Relaxed structures from a DFT study of atomic Ru adsorbed on Ru(0001) precovered with 3.9 C per nm²

They can include metastable forms and reference structures, such as a clean host or a free molecule. Learned potentials proposed many of the starting structures, and made any amorphous part.

A slab (C4Ru65), relaxed in rev-vdW-DF2 with the first 32 atoms held:
69
Lattice="10.8425 0 0 -5.4212 9.3898 0 0 0 22.5" pbc="T T F"
Ru 0 1.565 6
Ru 2.711 1.565 6
Ru 5.421 1.565 6
Ru 8.132 1.565 6
Ru -1.355 3.912 6
Ru 1.355 3.912 6
Ru 4.066 3.912 6
Ru 6.777 3.912 6
Ru -2.711 6.26 6
Ru 0 6.26 6
Ru 2.711 6.26 6
Ru 5.421 6.26 6
Ru -4.066 8.607 6
Ru -1.355 8.607 6
Ru 1.355 8.607 6
Ru 4.066 8.607 6
Ru 1.355 0.783 8.138
Ru 4.066 0.783 8.138
Ru 6.777 0.783 8.138
Ru 9.487 0.783 8.138
Ru 0 3.13 8.138
Ru 2.711 3.13 8.138
Ru 5.421 3.13 8.138
Ru 8.132 3.13 8.138
Ru -1.355 5.477 8.138
Ru 1.355 5.477 8.138
Ru 4.066 5.477 8.138
Ru 6.777 5.477 8.138
Ru -2.711 7.825 8.138
Ru 0 7.825 8.138
Ru 2.711 7.825 8.138
Ru 5.421 7.825 8.138
Ru -1.359 3.904 10.248
Ru -0.001 1.538 10.266
Ru 2.71 1.567 10.294
Ru 5.427 1.565 10.296
Ru 8.129 1.568 10.285
Ru 1.36 3.916 10.269
Ru 4.069 3.911 10.254
Ru 6.782 3.911 10.287
Ru -2.73 6.266 10.265
Ru 0.004 6.26 10.266
Ru 2.711 6.258 10.27
Ru 5.421 6.256 10.291
Ru -4.059 8.605 10.253
Ru -1.349 8.609 10.299
Ru 1.363 8.6 10.257
Ru 4.065 8.61 10.296
Ru 4.067 0.787 12.327
Ru 9.491 0.803 12.318
Ru 6.796 5.474 12.318
Ru 1.35 0.848 12.395
Ru 6.786 0.871 12.407
Ru 0.058 3.087 12.364
Ru 2.648 3.104 12.418
Ru 5.508 3.094 12.408
Ru 8.125 3.128 12.442
Ru 1.302 5.447 12.366
Ru -1.364 5.542 12.365
Ru 4.056 5.536 12.395
Ru -2.648 7.784 12.398
Ru -0.052 7.788 12.422
Ru 2.764 7.781 12.404
Ru 5.358 7.789 12.398
C 4.097 3.897 13.427
C -4.063 8.602 13.419
C 1.363 8.638 13.429
C -1.311 3.937 13.64
Ru 0.141 4.776 14.446

A slab (C4Ru65), relaxed in rev-vdW-DF2 with the first 32 atoms held:
69
Lattice="10.8425 0 0 -5.4212 9.3898 0 0 0 22.5" pbc="T T F"
Ru 0 1.565 6
Ru 2.711 1.565 6
Ru 5.421 1.565 6
Ru 8.132 1.565 6
Ru -1.355 3.912 6
Ru 1.355 3.912 6
Ru 4.066 3.912 6
Ru 6.777 3.912 6
Ru -2.711 6.26 6
Ru 0 6.26 6
Ru 2.711 6.26 6
Ru 5.421 6.26 6
Ru -4.066 8.607 6
Ru -1.355 8.607 6
Ru 1.355 8.607 6
Ru 4.066 8.607 6
Ru 1.355 0.783 8.138
Ru 4.066 0.783 8.138
Ru 6.777 0.783 8.138
Ru 9.487 0.783 8.138
Ru 0 3.13 8.138
Ru 2.711 3.13 8.138
Ru 5.421 3.13 8.138
Ru 8.132 3.13 8.138
Ru -1.355 5.477 8.138
Ru 1.355 5.477 8.138
Ru 4.066 5.477 8.138
Ru 6.777 5.477 8.138
Ru -2.711 7.825 8.138
Ru 0 7.825 8.138
Ru 2.711 7.825 8.138
Ru 5.421 7.825 8.138
Ru 0 1.575 10.246
Ru 6.78 3.916 10.25
Ru 2.725 1.568 10.279
Ru 5.422 1.562 10.287
Ru 8.114 1.582 10.254
Ru -1.348 3.905 10.278
Ru 1.357 3.907 10.291
Ru 4.064 3.913 10.284
Ru 5.422 6.248 10.263
Ru -2.71 6.258 10.284
Ru 0.011 6.256 10.283
Ru 2.715 6.263 10.259
Ru -4.061 8.599 10.27
Ru -1.353 8.608 10.253
Ru 1.361 8.599 10.291
Ru 4.075 8.603 10.271
Ru 6.817 0.763 12.319
Ru 2.748 3.1 12.337
Ru -1.301 5.439 12.326
Ru 1.39 0.758 12.366
Ru 9.418 0.777 12.353
Ru 4.068 0.86 12.399
Ru 5.355 3.1 12.398
Ru 8.195 3.096 12.385
Ru 1.278 5.429 12.415
Ru 4.109 5.459 12.398
Ru 6.772 5.559 12.398
Ru -2.759 7.792 12.409
Ru 0.056 7.795 12.399
Ru 5.493 7.842 12.393
Ru 2.723 7.903 12.437
Ru -0.003 3.157 12.45
C 6.783 3.911 13.409
C 2.695 6.241 13.43
C -1.33 8.607 13.423
C 0.015 1.514 13.621
Ru 5.193 9.221 14.425

A slab (C4Ru65), relaxed in rev-vdW-DF2 with the first 32 atoms held:
69
Lattice="10.8425 0 0 -5.4212 9.3898 0 0 0 22.5" pbc="T T F"
Ru 0 1.565 6
Ru 2.711 1.565 6
Ru 5.421 1.565 6
Ru 8.132 1.565 6
Ru -1.355 3.912 6
Ru 1.355 3.912 6
Ru 4.066 3.912 6
Ru 6.777 3.912 6
Ru -2.711 6.26 6
Ru 0 6.26 6
Ru 2.711 6.26 6
Ru 5.421 6.26 6
Ru -4.066 8.607 6
Ru -1.355 8.607 6
Ru 1.355 8.607 6
Ru 4.066 8.607 6
Ru 1.355 0.783 8.138
Ru 4.066 0.783 8.138
Ru 6.777 0.783 8.138
Ru 9.487 0.783 8.138
Ru 0 3.13 8.138
Ru 2.711 3.13 8.138
Ru 5.421 3.13 8.138
Ru 8.132 3.13 8.138
Ru -1.355 5.477 8.138
Ru 1.355 5.477 8.138
Ru 4.066 5.477 8.138
Ru 6.777 5.477 8.138
Ru -2.711 7.825 8.138
Ru 0 7.825 8.138
Ru 2.711 7.825 8.138
Ru 5.421 7.825 8.138
Ru 5.419 1.566 10.25
Ru 1.361 3.909 10.247
Ru -2.723 6.267 10.228
Ru 0.003 1.547 10.263
Ru 2.718 1.567 10.278
Ru 8.134 1.559 10.287
Ru -1.345 3.915 10.276
Ru 4.068 3.905 10.278
Ru 6.781 3.912 10.287
Ru 0.002 6.25 10.276
Ru 2.728 6.266 10.263
Ru 5.428 6.259 10.284
Ru -4.062 8.602 10.283
Ru -1.352 8.603 10.288
Ru 1.362 8.608 10.286
Ru 4.064 8.608 10.258
Ru 1.399 0.773 12.326
Ru 8.169 3.113 12.34
Ru 4.095 5.444 12.326
Ru 0.033 7.8 12.34
Ru 3.994 0.757 12.401
Ru 6.82 0.757 12.397
Ru 9.486 0.861 12.399
Ru -0.06 3.089 12.373
Ru 2.706 3.133 12.418
Ru 5.407 3.205 12.4
Ru -1.286 5.437 12.437
Ru 6.725 5.445 12.406
Ru 1.361 5.55 12.372
Ru 2.642 7.786 12.399
Ru 5.46 7.803 12.393
Ru -2.708 7.886 12.406
C 5.414 1.569 13.417
C 4.063 8.609 13.42
C -2.732 6.272 13.453
C 1.368 3.905 13.64
Ru -0.052 4.725 14.487

A slab (C4Ru65), relaxed in rev-vdW-DF2 with the first 32 atoms held:
69
Lattice="10.8425 0 0 -5.4212 9.3898 0 0 0 22.5" pbc="T T F"
Ru 0 1.565 6
Ru 2.711 1.565 6
Ru 5.421 1.565 6
Ru 8.132 1.565 6
Ru -1.355 3.912 6
Ru 1.355 3.912 6
Ru 4.066 3.912 6
Ru 6.777 3.912 6
Ru -2.711 6.26 6
Ru 0 6.26 6
Ru 2.711 6.26 6
Ru 5.421 6.26 6
Ru -4.066 8.607 6
Ru -1.355 8.607 6
Ru 1.355 8.607 6
Ru 4.066 8.607 6
Ru 1.355 0.783 8.138
Ru 4.066 0.783 8.138
Ru 6.777 0.783 8.138
Ru 9.487 0.783 8.138
Ru 0 3.13 8.138
Ru 2.711 3.13 8.138
Ru 5.421 3.13 8.138
Ru 8.132 3.13 8.138
Ru -1.355 5.477 8.138
Ru 1.355 5.477 8.138
Ru 4.066 5.477 8.138
Ru 6.777 5.477 8.138
Ru -2.711 7.825 8.138
Ru 0 7.825 8.138
Ru 2.711 7.825 8.138
Ru 5.421 7.825 8.138
Ru -1.358 3.896 10.25
Ru -2.747 6.284 10.238
Ru -0.002 1.547 10.288
Ru 2.711 1.562 10.271
Ru 5.437 1.562 10.27
Ru 8.117 1.564 10.312
Ru 1.358 3.916 10.278
Ru 4.071 3.906 10.268
Ru 6.795 3.903 10.279
Ru 0.011 6.251 10.263
Ru 2.712 6.266 10.252
Ru 5.421 6.253 10.269
Ru -4.049 8.604 10.254
Ru -1.35 8.61 10.295
Ru 1.358 8.601 10.275
Ru 4.073 8.613 10.287
Ru 9.488 0.792 12.331
Ru 2.695 3.139 12.333
Ru -1.42 5.53 12.303
Ru 4.033 5.468 12.327
Ru 6.775 5.455 12.319
Ru 4.013 0.783 12.395
Ru 1.359 0.865 12.401
Ru 0.074 3.096 12.39
Ru 8.159 3.142 12.445
Ru 5.434 3.253 12.397
Ru 1.405 5.408 12.382
Ru -0.041 7.734 12.434
Ru -2.662 7.798 12.413
Ru 2.796 7.761 12.4
Ru 5.363 7.766 12.396
Ru 6.807 0.806 12.501
C -4.091 8.614 13.418
C 5.335 1.68 13.45
C 1.409 8.495 13.463
C -1.26 3.962 13.63
Ru -0.013 5.173 14.367

A slab (C4Ru64), relaxed in rev-vdW-DF2 with the first 32 atoms held:
68
Lattice="10.8425 0 0 -5.4212 9.3898 0 0 0 22.5" pbc="T T F"
Ru 0 1.565 6
Ru 2.711 1.565 6
Ru 5.421 1.565 6
Ru 8.132 1.565 6
Ru -1.355 3.912 6
Ru 1.355 3.912 6
Ru 4.066 3.912 6
Ru 6.777 3.912 6
Ru -2.711 6.26 6
Ru 0 6.26 6
Ru 2.711 6.26 6
Ru 5.421 6.26 6
Ru -4.066 8.607 6
Ru -1.355 8.607 6
Ru 1.355 8.607 6
Ru 4.066 8.607 6
Ru 1.355 0.783 8.138
Ru 4.066 0.783 8.138
Ru 6.777 0.783 8.138
Ru 9.487 0.783 8.138
Ru 0 3.13 8.138
Ru 2.711 3.13 8.138
Ru 5.421 3.13 8.138
Ru 8.132 3.13 8.138
Ru -1.355 5.477 8.138
Ru 1.355 5.477 8.138
Ru 4.066 5.477 8.138
Ru 6.777 5.477 8.138
Ru -2.711 7.825 8.138
Ru 0 7.825 8.138
Ru 2.711 7.825 8.138
Ru 5.421 7.825 8.138
Ru -0.001 1.566 10.248
Ru 6.776 3.913 10.248
Ru 2.71 6.261 10.248
Ru -1.356 8.608 10.248
Ru 2.715 1.557 10.284
Ru 5.423 1.564 10.284
Ru 8.142 1.566 10.284
Ru -1.351 3.904 10.284
Ru 1.357 3.912 10.283
Ru 4.076 3.913 10.284
Ru -2.709 6.259 10.283
Ru 0.01 6.261 10.284
Ru 5.426 6.252 10.284
Ru -4.056 8.608 10.283
Ru 1.36 8.599 10.284
Ru 4.067 8.607 10.284
Ru 6.823 0.756 12.328
Ru 2.757 3.104 12.328
Ru -1.309 5.451 12.328
Ru 5.468 7.798 12.328
Ru 9.423 0.749 12.404
Ru 1.398 0.757 12.394
Ru 4.063 0.855 12.404
Ru 5.357 3.096 12.404
Ru 8.175 3.105 12.394
Ru -0.003 3.202 12.404
Ru 1.291 5.444 12.404
Ru 4.109 5.452 12.394
Ru 6.774 5.55 12.404
Ru -2.775 7.791 12.404
Ru 0.044 7.8 12.394
Ru 2.708 7.897 12.404
C 0.001 1.565 13.425
C 6.777 3.912 13.426
C 2.711 6.26 13.426
C -1.355 8.607 13.425
